Relaxed structures from a DFT study of these cases:
- Cu on Al's site in Cu2Al3 (P-3m1)
- Cu vacancy in Cu2Al3 (P-3m1)
- Al on Cu's site in Cu2Al3 (P-3m1)
- interstitial Al in Cu2Al3 (P-3m1)
- interstitial Cu in Cu2Al3 (P-3m1)
- Al vacancy in Cu2Al3 (P-3m1)

They can include metastable forms and reference structures, such as a clean host or a free molecule. Learned potentials proposed many of the starting structures, and made any amorphous part.

A periodic cell (Al81Cu53), relaxed in r2SCAN:
134
Lattice="6.1526 -10.6565 0 -6.1526 -10.6565 0 0 0 -14.975" pbc="T T T"
Cu 0 -16.57 -14.188
Cu -2.051 -13.024 -14.172
Cu 2.05 -13.024 -14.172
Cu -4.096 -9.476 -14.188
Cu 0 -9.473 -14.172
Cu 4.096 -9.476 -14.188
Cu -2.05 -5.919 -14.181
Cu 2.05 -5.92 -14.181
Cu 0 -2.369 -14.18
Al 0 -18.945 -13.24
Al -2.051 -15.39 -13.227
Al 2.051 -15.39 -13.227
Al -4.1 -11.841 -13.227
Al 0 -11.84 -13.226
Al 4.1 -11.842 -13.227
Al -2.049 -8.289 -13.227
Al 2.049 -8.289 -13.227
Al 0 -4.736 -13.222
Al 0 -16.575 -11.733
Al -2.047 -13.022 -11.722
Al 2.046 -13.022 -11.721
Al -4.101 -9.473 -11.733
Al 0 -9.477 -11.722
Al 4.1 -9.473 -11.733
Al -2.053 -5.921 -11.729
Al 2.052 -5.921 -11.729
Al 0 -2.366 -11.729
Cu 0 -18.945 -10.79
Cu -2.052 -15.395 -10.777
Cu 2.051 -15.395 -10.777
Cu -4.104 -11.839 -10.777
Cu 4.104 -11.839 -10.777
Cu -2.053 -8.287 -10.778
Cu 2.053 -8.287 -10.777
Cu 0 -4.736 -10.772
Cu 0 -11.84 -10.742
Al 0 -21.31 -9.98
Al 2.049 -17.762 -9.98
Al -4.097 -14.205 -9.977
Al 0 -14.209 -9.982
Al 4.096 -14.206 -9.978
Al -2.051 -10.656 -9.983
Al 2.051 -10.656 -9.982
Al 0 -7.11 -9.978
Al 4.103 -7.105 -9.98
Cu 0 -16.573 -9.186
Cu -2.042 -13.018 -9.178
Cu 2.041 -13.019 -9.177
Cu -4.099 -9.474 -9.186
Cu 0 -9.483 -9.178
Cu 4.099 -9.474 -9.186
Cu -2.051 -5.92 -9.185
Cu 2.051 -5.92 -9.185
Cu -0.001 -2.368 -9.185
Al 0 -18.944 -8.24
Al -2.054 -15.386 -8.232
Al 2.054 -15.386 -8.232
Al -4.099 -11.846 -8.232
Al 4.098 -11.846 -8.232
Al -2.044 -8.289 -8.232
Al 2.044 -8.288 -8.232
Al 0 -4.736 -8.232
Al -0.001 -11.84 -8.128
Al 0 -16.575 -6.739
Al -2.018 -13.004 -6.724
Al 2.016 -13.004 -6.724
Al -4.101 -9.472 -6.739
Al 0 -9.511 -6.724
Al 4.1 -9.473 -6.739
Al -2.056 -5.923 -6.73
Al 2.056 -5.923 -6.729
Al 0 -2.361 -6.729
Cu 0 -18.945 -5.794
Cu -2.034 -15.38 -5.777
Cu 2.033 -15.381 -5.778
Cu -4.083 -11.831 -5.777
Cu 4.082 -11.831 -5.777
Cu -2.049 -8.309 -5.777
Cu 2.049 -8.309 -5.778
Cu 0 -4.735 -5.788
Al 0 -14.085 -5.058
Al -1.945 -10.717 -5.058
Al 1.945 -10.717 -5.058
Al 2.049 -17.761 -4.982
Al 6.152 -10.655 -4.982
Al 0 -7.099 -4.99
Al 4.103 -7.104 -4.983
Al -2.047 -3.554 -4.99
Al 2.046 -3.553 -4.99
Cu 0 -16.534 -4.218
Cu -2.064 -13.031 -4.2
Cu 2.063 -13.031 -4.199
Cu -4.066 -9.493 -4.217
Cu 0 -9.457 -4.2
Cu 4.065 -9.493 -4.217
Cu -2.05 -5.919 -4.191
Cu 2.05 -5.919 -4.191
Cu -0.001 -2.369 -4.19
Al 0 -11.84 -3.354
Al -0.001 -18.944 -3.267
Al -2.053 -15.387 -3.243
Al 2.052 -15.387 -3.243
Al -4.099 -11.844 -3.242
Al 4.098 -11.844 -3.243
Al -2.046 -8.289 -3.243
Al 2.046 -8.288 -3.243
Al 0 -4.736 -3.242
Al 0 -16.573 -1.761
Al -2.046 -13.021 -1.75
Al 2.046 -13.021 -1.75
Al -4.1 -9.473 -1.761
Al 0 -9.477 -1.75
Al 4.099 -9.473 -1.761
Al -2.054 -5.922 -1.747
Al 2.054 -5.921 -1.747
Al 0 -2.364 -1.746
Cu 0 -18.945 -0.814
Cu -2.049 -15.395 -0.792
Cu 2.049 -15.395 -0.792
Cu -4.103 -11.838 -0.792
Cu 0 -11.84 -0.841
Cu 4.102 -11.837 -0.792
Cu -2.054 -8.289 -0.792
Cu 2.054 -8.289 -0.792
Cu 0 -4.736 -0.788
Al 0 -21.31 -0.002
Al -2.049 -17.762 -0.002
Al 2.048 -17.762 -0.002
Al -4.098 -14.206 -0.002
Al 0 -14.197 -0.008
Al 4.097 -14.206 -0.002
Al -2.042 -10.662 -0.008
Al 2.041 -10.662 -0.007
Al 0 -7.109 -0.002

A periodic cell (Al82Cu53), relaxed in r2SCAN:
135
Lattice="6.1526 -10.6565 0 -6.1526 -10.6565 0 0 0 -14.975" pbc="T T T"
Al -0.001 -7.104 -14.97
Al -2.051 -3.551 -14.97
Al 2.05 -3.551 -14.97
Cu -0.001 -16.578 -14.179
Cu -2.052 -13.025 -14.178
Cu 2.051 -13.025 -14.178
Cu -4.104 -9.471 -14.179
Cu -0.001 -9.471 -14.179
Cu 4.102 -9.471 -14.179
Cu -2.049 -5.918 -14.176
Cu 2.047 -5.918 -14.176
Cu -0.001 -2.37 -14.176
Al -0.001 -18.945 -13.226
Al -2.053 -15.395 -13.232
Al 2.051 -15.395 -13.232
Al -4.105 -11.839 -13.232
Al -0.001 -11.84 -13.224
Al 4.104 -11.84 -13.231
Al -2.054 -8.285 -13.232
Al 2.052 -8.286 -13.232
Al -0.001 -4.735 -13.223
Al -0.001 -16.574 -11.734
Al -2.057 -13.027 -11.737
Al 2.056 -13.027 -11.737
Al -4.101 -9.473 -11.733
Al -0.001 -9.466 -11.738
Al 4.099 -9.473 -11.733
Al -2.052 -5.919 -11.731
Al 2.049 -5.92 -11.731
Al 0 -2.368 -11.732
Cu -0.001 -18.945 -10.782
Cu -2.054 -15.393 -10.787
Cu 2.052 -15.393 -10.787
Cu -4.104 -11.841 -10.788
Cu -0.001 -11.84 -10.798
Cu 4.103 -11.841 -10.787
Cu -2.051 -8.285 -10.787
Cu 2.05 -8.286 -10.787
Cu -0.001 -4.735 -10.777
Al -0.002 -14.215 -9.995
Al 4.1 -14.208 -9.981
Al -2.058 -10.652 -9.995
Al 2.057 -10.652 -9.995
Al -4.102 -7.103 -9.993
Al 0 -7.103 -9.981
Al 4.101 -7.103 -9.993
Al 2.049 -3.551 -9.981
Al -0.001 0 -9.993
Cu -0.001 -16.582 -9.19
Cu -2.057 -13.025 -9.204
Cu 2.053 -13.026 -9.204
Cu -4.108 -9.468 -9.19
Cu 0 -9.465 -9.205
Cu 4.107 -9.468 -9.19
Cu -2.05 -5.919 -9.191
Cu 2.05 -5.917 -9.191
Cu -0.002 -2.369 -9.191
Al -4.118 -11.827 -8.25
Al -0.002 -11.838 -8.297
Al -2.07 -8.283 -8.25
Al 2.069 -8.281 -8.25
Al -0.001 -18.944 -8.237
Al -2.046 -15.408 -8.25
Al 2.046 -15.41 -8.25
Al 4.113 -11.826 -8.25
Al -0.001 -4.735 -8.236
Al -2.128 -13.063 -6.774
Al 2.123 -13.066 -6.774
Al 0.001 -9.383 -6.776
Al -0.001 -16.582 -6.737
Al -4.109 -9.468 -6.737
Al 4.107 -9.467 -6.737
Al -2.042 -5.914 -6.743
Al 2.042 -5.912 -6.743
Al -0.003 -2.378 -6.743
Cu -0.001 -18.943 -5.783
Cu -2.059 -15.395 -5.797
Cu 2.059 -15.398 -5.798
Cu -4.115 -11.843 -5.798
Al -0.002 -11.838 -5.762
Cu 4.108 -11.843 -5.797
Cu -2.052 -8.278 -5.797
Cu 2.052 -8.275 -5.798
Cu -0.001 -4.735 -5.783
Al -4.101 -14.207 -4.976
Al 4.099 -14.207 -4.976
Al 6.151 -10.656 -4.995
Al -4.102 -7.104 -4.996
Al -0.001 -7.106 -4.977
Al 4.101 -7.102 -4.996
Al 0 -14.293 -4.93
Al -2.129 -10.614 -4.931
Al 2.124 -10.612 -4.931
Cu 0 -16.611 -4.176
Cu -2.018 -13.007 -4.205
Cu 2.018 -13.005 -4.205
Cu -4.133 -9.455 -4.176
Cu -0.003 -9.512 -4.207
Cu 4.13 -9.454 -4.176
Cu -2.05 -5.919 -4.196
Cu 2.049 -5.92 -4.196
Cu 0 -2.368 -4.196
Al -0.001 -18.944 -3.225
Al -2.063 -15.402 -3.243
Al 2.061 -15.4 -3.243
Al -4.114 -11.846 -3.243
Al 4.114 -11.845 -3.243
Al -2.054 -8.275 -3.243
Al 2.051 -8.275 -3.243
Al -0.001 -4.736 -3.242
Al 0 -11.842 -3.146
Al 0 -16.577 -1.74
Al -2.068 -13.034 -1.74
Al 2.068 -13.034 -1.74
Al -4.103 -9.472 -1.74
Al -0.002 -9.454 -1.741
Al 4.101 -9.471 -1.74
Al -2.048 -5.918 -1.742
Al 2.046 -5.918 -1.742
Al 0 -2.371 -1.742
Cu -0.001 -18.944 -0.778
Cu -2.053 -15.394 -0.798
Cu 2.052 -15.393 -0.798
Cu -4.104 -11.841 -0.798
Cu -0.001 -11.84 -0.755
Cu 4.103 -11.841 -0.798
Cu -2.052 -8.286 -0.799
Cu 2.049 -8.287 -0.799
Cu -0.001 -4.736 -0.791
Al -0.001 -14.212 -0.002
Al -2.054 -10.654 -0.001
Al 2.053 -10.654 -0.001
Al -4.099 -7.102 0.001
Al 4.097 -7.102 0.001
Al -0.001 -0.004 0.001

A periodic cell (Al80Cu55), relaxed in r2SCAN:
135
Lattice="6.1526 -10.6565 0 -6.1526 -10.6565 0 0 0 -14.975" pbc="T T T"
Al 0 -14.207 -14.97
Al 6.152 -10.655 -14.95
Cu -0.001 -16.575 -14.171
Cu -2.05 -13.024 -14.172
Cu 2.05 -13.024 -14.172
Cu -4.104 -9.472 -14.173
Cu -0.001 -9.467 -14.184
Cu 4.103 -9.472 -14.173
Cu -2.048 -5.92 -14.184
Cu 2.048 -5.92 -14.184
Cu 0 -2.365 -14.173
Al 0 -18.921 -13.212
Al -2.055 -15.394 -13.222
Al 2.054 -15.393 -13.221
Al -4.083 -11.85 -13.213
Al 0 -11.835 -13.223
Al 4.082 -11.85 -13.212
Al -2.052 -8.287 -13.227
Al 2.051 -8.287 -13.227
Al 0 -4.734 -13.226
Al 0 -16.513 -11.699
Al -1.997 -13.055 -11.7
Al 1.997 -13.054 -11.7
Al -4.104 -9.473 -11.724
Al 0 -9.476 -11.728
Al 4.104 -9.473 -11.724
Al -2.055 -5.916 -11.728
Al 2.055 -5.916 -11.728
Al 0 -2.363 -11.724
Cu 0 -18.938 -10.773
Cu -2.063 -15.398 -10.771
Cu 2.061 -15.398 -10.77
Cu -4.097 -11.842 -10.773
Cu 0 -11.825 -10.772
Cu 4.096 -11.842 -10.773
Cu -2.053 -8.288 -10.779
Cu 2.053 -8.288 -10.779
Cu 0 -4.732 -10.779
Al -2.048 -17.754 -9.984
Al 2.047 -17.754 -9.984
Al -4.096 -14.207 -9.985
Cu -0.001 -14.206 -9.984
Al 4.095 -14.207 -9.984
Al -2.048 -10.66 -9.984
Al 2.048 -10.66 -9.984
Al 6.152 -10.655 -9.977
Al 0 -7.103 -9.99
Cu -0.001 -16.589 -9.197
Cu -2.064 -13.015 -9.198
Cu 2.063 -13.015 -9.197
Cu -4.1 -9.469 -9.19
Cu 0 -9.476 -9.195
Cu 4.1 -9.47 -9.189
Cu -2.056 -5.916 -9.195
Cu 2.055 -5.916 -9.195
Cu 0 -2.369 -9.19
Al -1.997 -15.359 -8.268
Al 1.996 -15.36 -8.268
Al 0 -11.902 -8.269
Al 0 -18.939 -8.24
Al -4.098 -11.841 -8.24
Al 4.098 -11.841 -8.24
Al -2.048 -8.285 -8.244
Al 2.048 -8.285 -8.244
Al 0 -4.738 -8.244
Al 0 -9.493 -6.756
Al -2.07 -5.908 -6.756
Al 2.07 -5.908 -6.756
Al -0.001 -16.579 -6.746
Al -2.055 -13.021 -6.746
Al 2.054 -13.021 -6.746
Al -4.101 -9.47 -6.742
Al 4.101 -9.471 -6.741
Al 0 -2.368 -6.742
Cu 0 -18.947 -5.784
Cu -2.05 -15.39 -5.796
Cu 2.049 -15.391 -5.796
Cu -4.105 -11.837 -5.784
Cu 0 -11.84 -5.796
Cu 4.104 -11.838 -5.784
Cu -2.049 -8.286 -5.795
Cu 2.049 -8.286 -5.795
Cu 0 -4.737 -5.795
Al 0 -14.207 -4.997
Al -2.052 -10.655 -4.994
Al 2.051 -10.655 -4.994
Al -4.102 -7.103 -4.994
Al 0 -7.103 -5.018
Al 4.102 -7.103 -4.994
Al -2.051 -3.55 -4.994
Al 2.05 -3.55 -4.994
Al 0 0.001 -4.989
Cu 0 -16.576 -4.197
Cu -2.052 -13.023 -4.197
Cu 2.051 -13.023 -4.197
Cu -4.104 -9.472 -4.194
Cu 0 -9.471 -4.208
Cu 4.103 -9.472 -4.194
Cu -2.05 -5.92 -4.208
Cu 2.05 -5.919 -4.208
Cu 0 -2.365 -4.194
Al -2.05 -8.287 -3.251
Al 2.049 -8.286 -3.251
Al 0 -4.737 -3.251
Al 0 -18.942 -3.239
Al -2.05 -15.391 -3.249
Al 2.05 -15.391 -3.249
Al -4.1 -11.84 -3.239
Al 0 -11.84 -3.249
Al 4.1 -11.84 -3.239
Al 0 -9.473 -1.754
Al -2.053 -5.918 -1.754
Al 2.052 -5.918 -1.754
Al 0 -16.574 -1.744
Al -2.05 -13.024 -1.744
Al 2.049 -13.024 -1.744
Al -4.103 -9.472 -1.742
Al 4.103 -9.472 -1.742
Al 0 -2.365 -1.742
Cu 0 -18.944 -0.785
Cu -2.052 -15.392 -0.796
Cu 2.051 -15.392 -0.795
Cu -4.103 -11.839 -0.786
Cu 0 -11.839 -0.796
Cu 4.102 -11.839 -0.785
Cu -2.05 -8.286 -0.799
Cu 2.049 -8.286 -0.799
Cu -0.001 -4.737 -0.799
Al -2.051 -10.655 0
Al 2.05 -10.655 0.001
Al -4.101 -7.103 0.001
Al 0 -7.103 -0.004
Al 4.101 -7.103 0.001
Al -2.051 -3.551 0.001
Al 2.05 -3.551 0.001

A periodic cell (Al80Cu55), relaxed in r2SCAN:
135
Lattice="6.1526 -10.6565 0 -6.1526 -10.6565 0 0 0 -14.975" pbc="T T T"
Al -4.102 -7.105 -14.967
Al 4.102 -7.104 -14.967
Al 0 0 -14.967
Cu 0 -16.579 -14.172
Cu -2.052 -13.025 -14.186
Cu 2.052 -13.025 -14.186
Cu -4.104 -9.471 -14.173
Cu 0 -9.472 -14.186
Cu 4.104 -9.471 -14.173
Cu -2.053 -5.922 -14.182
Cu 2.053 -5.922 -14.182
Cu 0 -2.366 -14.182
Al 0 -18.945 -13.212
Al -2.05 -15.388 -13.222
Al 2.05 -15.388 -13.222
Al -4.097 -11.843 -13.222
Al 0 -11.841 -13.221
Al 4.097 -11.843 -13.222
Al -2.047 -8.292 -13.222
Al 2.047 -8.292 -13.222
Al 0 -4.737 -13.236
Al 0 -16.564 -11.719
Al -2.034 -13.016 -11.731
Al 2.034 -13.016 -11.731
Al -4.091 -9.479 -11.719
Al 0 -9.492 -11.732
Al 4.09 -9.479 -11.719
Al -2.057 -5.924 -11.729
Al 2.057 -5.924 -11.729
Al 0 -2.361 -11.729
Cu 0 -18.945 -10.773
Cu -2.04 -15.384 -10.767
Cu 2.04 -15.384 -10.767
Cu -4.089 -11.835 -10.768
Cu 0 -11.841 -10.769
Cu 4.089 -11.836 -10.768
Cu -2.049 -8.303 -10.768
Cu 2.049 -8.302 -10.768
Cu 0 -4.736 -10.795
Al -4.101 -7.104 -9.974
Al 0 -7.091 -10.001
Al 4.101 -7.104 -9.974
Al -2.039 -3.559 -10.001
Al 2.039 -3.559 -10.001
Al 0 0 -9.973
Al 0 -14.159 -9.876
Al -2.008 -10.681 -9.88
Al 2.008 -10.681 -9.877
Cu 0 -16.564 -9.187
Cu -2.097 -13.05 -9.227
Cu 2.097 -13.051 -9.227
Cu -4.091 -9.478 -9.187
Cu 4.091 -9.478 -9.187
Cu 0 -9.419 -9.227
Cu -2.052 -5.92 -9.19
Cu 2.052 -5.921 -9.19
Cu 0 -2.367 -9.19
Al 0 -18.945 -8.235
Al -2.065 -15.382 -8.232
Al 2.064 -15.383 -8.232
Al -4.099 -11.857 -8.232
Al 4.1 -11.857 -8.232
Cu 0 -11.838 -8.245
Al -2.035 -8.281 -8.232
Al 2.035 -8.281 -8.232
Al 0 -4.736 -8.246
Al -1.942 -12.961 -6.799
Al 1.942 -12.961 -6.798
Al 0 -9.598 -6.799
Al 0 -16.57 -6.739
Al -4.095 -9.476 -6.739
Al 4.095 -9.476 -6.739
Al -2.054 -5.922 -6.742
Al 2.054 -5.922 -6.742
Al 0 -2.365 -6.742
Cu 0 -18.945 -5.783
Cu -2.049 -15.38 -5.79
Cu 2.049 -15.38 -5.79
Cu -4.09 -11.845 -5.791
Cu 4.089 -11.846 -5.79
Cu -2.041 -8.296 -5.791
Cu 2.041 -8.296 -5.791
Cu 0 -4.737 -5.798
Cu 0 -11.84 -5.712
Al -4.098 -14.207 -5.02
Al 0 -14.216 -4.985
Al 4.098 -14.207 -5.02
Al -2.057 -10.653 -4.985
Al 2.057 -10.653 -4.985
Al -4.099 -7.103 -4.998
Al 0 -7.109 -5.02
Al 4.099 -7.103 -4.998
Al 0 -0.004 -4.998
Cu 0 -16.582 -4.192
Cu -2.053 -13.025 -4.221
Cu 2.053 -13.026 -4.22
Cu -4.107 -9.47 -4.193
Cu 0 -9.47 -4.221
Cu 4.106 -9.47 -4.192
Cu -2.049 -5.92 -4.201
Cu 2.049 -5.919 -4.201
Cu 0 -2.371 -4.201
Al 0 -4.737 -3.258
Al 0 -18.945 -3.237
Al -2.052 -15.391 -3.249
Al 2.052 -15.392 -3.249
Al -4.101 -11.842 -3.249
Al 0 -11.841 -3.232
Al 4.101 -11.842 -3.249
Al -2.049 -8.289 -3.249
Al 2.049 -8.288 -3.249
Al -2.053 -13.026 -1.756
Al 2.053 -13.026 -1.756
Al 0 -9.47 -1.756
Al -2.05 -5.92 -1.752
Al 2.05 -5.92 -1.752
Al 0 -2.369 -1.752
Al 0 -16.577 -1.742
Al -4.102 -9.472 -1.742
Al 4.102 -9.472 -1.742
Cu 0 -18.945 -0.781
Cu -2.053 -15.393 -0.794
Cu 2.053 -15.393 -0.794
Cu -4.103 -11.842 -0.794
Cu 0 -11.841 -0.793
Cu 4.103 -11.842 -0.794
Cu -2.05 -8.287 -0.795
Cu 2.05 -8.287 -0.794
Cu 0 -4.736 -0.804
Al 0 -14.211 -0.001
Al -2.053 -10.656 -0.001
Al 2.053 -10.656 -0.001
Al 0 -7.103 -0.003
Al -2.049 -3.554 -0.003
Al 2.049 -3.553 -0.003

A periodic cell (Al82Cu54), relaxed in r2SCAN:
136
Lattice="6.1526 -10.6565 0 -6.1526 -10.6565 0 0 0 -14.975" pbc="T T T"
Al 2.05 -17.759 -14.972
Al -4.098 -14.207 -14.971
Al 4.097 -14.208 -14.971
Al -0.001 -7.101 -14.968
Al 4.1 -7.102 -14.972
Al 0 -0.005 -14.971
Cu -0.001 -16.576 -14.173
Cu -2.052 -13.025 -14.175
Cu 2.05 -13.025 -14.175
Cu -4.101 -9.472 -14.188
Cu -0.001 -9.464 -14.178
Cu 4.099 -9.472 -14.188
Cu -2.049 -5.918 -14.172
Cu 2.048 -5.917 -14.172
Cu -0.001 -2.373 -14.186
Al -0.001 -18.947 -13.233
Al -2.051 -15.392 -13.231
Al 2.05 -15.392 -13.231
Al -4.107 -11.838 -13.239
Al -0.001 -11.837 -13.236
Al 4.106 -11.838 -13.239
Al -2.056 -8.283 -13.227
Al 2.054 -8.284 -13.227
Al -0.001 -4.733 -13.219
Al -0.001 -16.58 -11.728
Al -2.064 -13.018 -11.735
Al 2.061 -13.018 -11.733
Al -4.104 -9.471 -11.741
Al -0.001 -9.464 -11.744
Al 4.102 -9.471 -11.741
Al -2.055 -5.912 -11.732
Al 2.053 -5.912 -11.731
Al -0.001 -2.36 -11.741
Cu -0.001 -18.947 -10.794
Cu -2.055 -15.389 -10.791
Cu 2.053 -15.389 -10.792
Cu -4.112 -11.834 -10.803
Cu -0.001 -11.829 -10.822
Cu 4.11 -11.834 -10.803
Cu -2.055 -8.282 -10.784
Cu 2.053 -8.283 -10.783
Cu -0.002 -4.723 -10.774
Al -0.001 -21.307 -10.011
Al -2.045 -17.752 -9.993
Al 2.043 -17.752 -9.993
Al -4.099 -14.197 -9.981
Al -0.001 -14.2 -10.031
Al 4.095 -14.196 -9.979
Al -2.061 -10.651 -10.002
Al 2.059 -10.652 -10.001
Al -0.001 -7.091 -10.007
Cu -0.001 -16.573 -9.182
Cu -2.066 -13.011 -9.195
Cu 2.059 -13.012 -9.191
Cu -4.109 -9.456 -9.193
Cu 4.106 -9.456 -9.192
Cu -0.001 -9.426 -9.217
Cu -2.037 -5.92 -9.195
Cu 2.036 -5.921 -9.194
Cu -0.002 -2.366 -9.194
Al -2.088 -15.422 -8.26
Al 2.087 -15.423 -8.26
Al -4.13 -11.808 -8.259
Al -0.004 -11.751 -8.336
Al 4.124 -11.809 -8.259
Al -0.001 -18.927 -8.242
Al -2.063 -8.277 -8.245
Al 2.062 -8.277 -8.244
Al 0 -4.733 -8.232
Cu 0 -14.115 -7.403
Al -2.228 -13.033 -6.756
Al 2.224 -13.034 -6.753
Al -0.001 -9.431 -6.765
Al -0.001 -16.618 -6.715
Al -4.115 -9.457 -6.741
Al 4.113 -9.458 -6.741
Al -2.043 -5.915 -6.734
Al 2.043 -5.914 -6.734
Al -0.002 -2.377 -6.745
Cu -0.001 -18.947 -5.775
Cu -2.063 -15.385 -5.8
Cu 2.063 -15.387 -5.8
Al -0.003 -11.921 -5.797
Cu -4.151 -11.819 -5.785
Cu 4.147 -11.82 -5.785
Cu -2.049 -8.292 -5.795
Cu 2.048 -8.291 -5.794
Cu 0 -4.736 -5.781
Al -0.001 -21.298 -4.964
Al -2.1 -10.639 -4.956
Al 2.096 -10.641 -4.957
Al -4.093 -7.098 -4.995
Al -0.001 -7.111 -4.97
Al 4.092 -7.097 -4.995
Al -2.051 -3.554 -4.967
Al 2.051 -3.553 -4.968
Al 0 -14.32 -4.814
Cu -0.001 -16.644 -4.156
Cu -2.025 -13.019 -4.185
Cu 2.026 -13.02 -4.183
Cu -4.111 -9.463 -4.185
Cu -0.001 -9.502 -4.195
Cu 4.107 -9.464 -4.185
Cu -2.038 -5.927 -4.182
Cu 2.036 -5.926 -4.181
Cu 0 -2.365 -4.197
Al -0.001 -18.962 -3.223
Al -2.076 -15.423 -3.239
Al 2.075 -15.423 -3.239
Al -4.102 -11.851 -3.238
Al 4.102 -11.851 -3.237
Al 0.001 -11.83 -3.169
Al -2.045 -8.28 -3.236
Al 2.043 -8.28 -3.236
Al -0.001 -4.738 -3.234
Al -0.001 -16.587 -1.732
Al -2.063 -13.039 -1.736
Al 2.063 -13.04 -1.735
Al -4.097 -9.475 -1.746
Al -0.001 -9.454 -1.735
Al 4.095 -9.475 -1.746
Al -2.041 -5.924 -1.733
Al 2.04 -5.923 -1.733
Al 0 -2.368 -1.746
Cu -0.001 -18.956 -0.782
Cu -2.053 -15.398 -0.797
Cu 2.052 -15.399 -0.797
Cu -4.104 -11.84 -0.798
Cu 0 -11.844 -0.771
Cu 4.104 -11.84 -0.798
Cu -2.052 -8.288 -0.789
Cu 2.05 -8.287 -0.788
Cu -0.001 -4.731 -0.783
Al -0.001 -14.212 -0.003
Al -2.05 -10.658 -0.002
Al 2.049 -10.658 -0.002
